Relaxed structures: Fd-3m Si(100) on C2/m AlNbO4(20-1)

4 cells of Si(100) on 2 of AlNbO4(20-1), with [011] along [010]; the film is strained by −2.2% and −3.9% in the plane and +2.7% along its normal. The learned potential PET-MAD placed the film on the substrate, for up to three pairs of terminations. DFT then relaxed up to 6 Å on each side of the interface, with the rest of the substrate held and the rest of the film rigid, and the same atoms of each slab alone.

The interface (Al16H8Nb16O64Si68), relaxed in r2SCAN+rVV10:
172
Lattice="3.7549 0 0 0 14.7673 0 0 0 60.48" pbc="T T F"
O 0.001 5.112 7.054
O 1.878 12.496 7.054
Nb 1.879 5.038 7.774
Nb 0.002 12.422 7.774
O 1.877 3.496 8.67
O 0 10.88 8.67
O 1.874 6.371 8.936
O 3.752 13.755 8.936
O 0 1.669 9.603
O 1.877 9.052 9.603
Al 1.877 2.072 9.823
Al 0 9.456 9.823
Al 0.001 0.053 10.503
Al 1.879 7.437 10.503
O 1.878 0.377 10.702
O 0 7.761 10.702
O 1.877 2.94 11.411
O 0 10.323 11.411
O 1.877 5.833 11.456
O 3.754 13.217 11.456
O 0 0.974 12.294
O 1.877 8.357 12.294
Nb 1.878 4.42 12.552
Nb 0 11.804 12.552
Nb 1.877 1.071 12.843
Nb 3.754 8.455 12.843
O 0 4.503 13.113
O 1.877 11.887 13.113
O 0 7.04 13.94
O 1.877 14.423 13.94
O 1.877 2.557 13.97
O 0 9.941 13.97
O 1.877 5.062 14.643
O 0 12.446 14.643
Al 0 5.431 14.819
Al 1.877 12.815 14.819
Al 1.877 3.363 15.627
Al 0 10.747 15.627
O 0 3.732 15.803
O 1.877 11.116 15.803
O 1.877 1.754 16.505
O 0 6.237 16.476
O 0 9.138 16.505
O 1.877 13.621 16.476
O 1.877 4.29 17.334
O 0 11.674 17.334
Nb 1.877 0.342 17.609
Nb 0 7.725 17.609
Nb 0 4.408 17.886
Nb 1.877 11.792 17.886
O 0 0.459 18.161
O 1.877 7.843 18.161
O 0 2.995 18.99
O 0 5.896 19.019
O 1.877 10.379 18.99
O 1.877 13.28 19.019
O 1.877 1.018 19.692
O 0 8.401 19.692
Al 0 1.387 19.868
Al 1.877 8.77 19.868
Al 0 6.702 20.676
Al 1.877 14.086 20.676
O 1.877 7.071 20.852
O 0 14.455 20.852
O 0 2.193 21.525
O 1.877 9.576 21.525
O 0 5.094 21.555
O 1.877 12.477 21.555
O 1.879 0.236 22.387
O 3.753 7.62 22.387
Nb 0 3.682 22.656
Nb 1.877 11.065 22.656
Nb 0.002 0.342 22.938
Nb 1.876 7.725 22.938
O 1.877 3.803 23.197
O 0 11.187 23.197
O 3.749 1.826 24.078
O 1.867 6.326 24.059
O 1.882 9.209 24.078
O 0.009 13.71 24.059
O 3.752 4.39 24.775
O 1.879 11.773 24.775
Al 1.878 4.701 24.985
Al 3.753 12.085 24.985
Al 3.741 2.699 25.671
Al 1.891 10.082 25.671
O 1.859 3.071 25.855
O 0.018 10.455 25.854
O 2.007 5.677 26.598
O 3.622 13.061 26.598
O 3.647 1.294 26.831
O 1.983 8.678 26.831
Nb 2.151 7.101 27.654
Nb 3.476 14.485 27.655
O 0.253 7.043 28.452
O 1.619 14.428 28.454
Si 0.862 3.374 29.505
Si 1.012 10.756 29.505
Si 1.004 7.041 30.027
Si 0.868 14.425 30.029
Si 0.989 1.682 31.132
Si 0.878 9.064 31.132
Si 0.871 5.042 31.157
Si 0.995 12.424 31.156
Si 2.863 1.541 32.53
Si 2.75 5.189 32.547
Si 2.758 8.925 32.53
Si 2.87 12.573 32.547
Si 2.808 7.061 33.929
Si 2.812 14.445 33.929
Si 2.81 3.361 33.966
Si 2.81 10.745 33.965
Si 0.933 3.365 35.33
Si 0.933 7.056 35.33
Si 0.933 10.748 35.33
Si 0.933 14.44 35.33
Si 0.933 1.519 36.737
Si 0.933 5.211 36.737
Si 0.933 8.902 36.737
Si 0.933 12.594 36.737
Si 2.81 1.519 38.119
Si 2.81 5.21 38.119
Si 2.81 8.902 38.119
Si 2.81 12.594 38.119
Si 2.81 3.365 39.526
Si 2.81 7.056 39.526
Si 2.81 10.748 39.526
Si 2.81 14.44 39.526
Si 0.933 3.365 40.908
Si 0.933 7.056 40.908
Si 0.933 10.748 40.908
Si 0.933 14.44 40.908
Si 0.933 1.519 42.315
Si 0.933 5.211 42.315
Si 0.933 8.902 42.315
Si 0.933 12.594 42.315
Si 2.81 1.519 43.697
Si 2.81 5.21 43.697
Si 2.81 8.902 43.697
Si 2.81 12.594 43.697
Si 2.81 3.365 45.104
Si 2.81 7.056 45.104
Si 2.81 10.748 45.104
Si 2.81 14.44 45.104
Si 0.933 3.365 46.486
Si 0.933 7.056 46.486
Si 0.933 10.748 46.486
Si 0.933 14.44 46.486
Si 0.935 1.52 47.889
Si 0.935 5.211 47.889
Si 0.935 8.903 47.889
Si 0.935 12.595 47.889
Si 2.813 1.494 49.266
Si 2.813 5.185 49.266
Si 2.813 8.877 49.266
Si 2.813 12.569 49.266
Si 2.812 3.337 50.667
Si 2.812 7.029 50.667
Si 2.812 10.721 50.667
Si 2.812 14.413 50.667
Si 0.935 3.667 51.983
Si 0.935 7.359 51.983
Si 0.935 11.051 51.983
Si 0.935 14.742 51.983
H 0.931 1.454 52.15
H 0.931 5.146 52.15
H 0.931 8.838 52.15
H 0.931 12.529 52.15
H 0.94 3.187 53.386
H 0.94 6.878 53.386
H 0.94 10.57 53.386
H 0.94 14.262 53.386

The strained slab of Fd-3m Si(100) alone (H8Si68), relaxed in r2SCAN+rVV10:
76
Lattice="3.7549 0 0 0 14.7673 0 0 0 38.4" pbc="T T F"
Si 0.215 3.366 7.587
Si 0.223 7.057 7.578
Si 0.215 10.749 7.579
Si 0.213 14.442 7.586
Si 0.951 1.522 8.791
Si 0.951 5.212 8.791
Si 0.95 8.904 8.791
Si 0.951 12.594 8.791
Si 2.814 1.521 10.209
Si 2.814 5.21 10.209
Si 2.813 8.904 10.207
Si 2.814 12.595 10.208
Si 2.805 3.366 11.624
Si 2.805 7.058 11.622
Si 2.805 10.749 11.623
Si 2.805 14.441 11.623
Si 0.927 3.366 13.006
Si 0.927 7.058 13.006
Si 0.927 10.749 13.006
Si 0.927 14.441 13.006
Si 0.927 1.52 14.413
Si 0.927 5.212 14.413
Si 0.927 8.904 14.413
Si 0.927 12.595 14.413
Si 2.804 1.52 15.795
Si 2.804 5.212 15.795
Si 2.804 8.903 15.795
Si 2.804 12.595 15.795
Si 2.804 3.366 17.202
Si 2.804 7.058 17.202
Si 2.804 10.749 17.202
Si 2.804 14.441 17.202
Si 0.927 3.366 18.584
Si 0.927 7.058 18.584
Si 0.927 10.749 18.584
Si 0.927 14.441 18.584
Si 0.927 1.52 19.991
Si 0.927 5.212 19.991
Si 0.927 8.904 19.991
Si 0.927 12.595 19.991
Si 2.804 1.52 21.373
Si 2.804 5.212 21.373
Si 2.804 8.903 21.373
Si 2.804 12.595 21.373
Si 2.804 3.366 22.78
Si 2.804 7.058 22.78
Si 2.804 10.749 22.78
Si 2.804 14.441 22.78
Si 0.927 3.366 24.162
Si 0.927 7.058 24.162
Si 0.927 10.749 24.162
Si 0.927 14.441 24.162
Si 0.929 1.521 25.564
Si 0.929 5.213 25.564
Si 0.929 8.905 25.564
Si 0.929 12.596 25.564
Si 2.808 1.495 26.942
Si 2.808 5.186 26.942
Si 2.808 8.878 26.942
Si 2.808 12.57 26.942
Si 2.807 3.338 28.343
Si 2.807 7.03 28.343
Si 2.807 10.722 28.343
Si 2.807 14.414 28.343
Si 0.929 3.668 29.658
Si 0.929 7.36 29.658
Si 0.929 11.052 29.658
Si 0.929 14.744 29.658
H 0.925 1.455 29.826
H 0.925 5.147 29.826
H 0.925 8.839 29.826
H 0.925 12.53 29.826
H 0.934 3.188 31.062
H 0.934 6.88 31.062
H 0.934 10.571 31.062
H 0.934 14.263 31.062
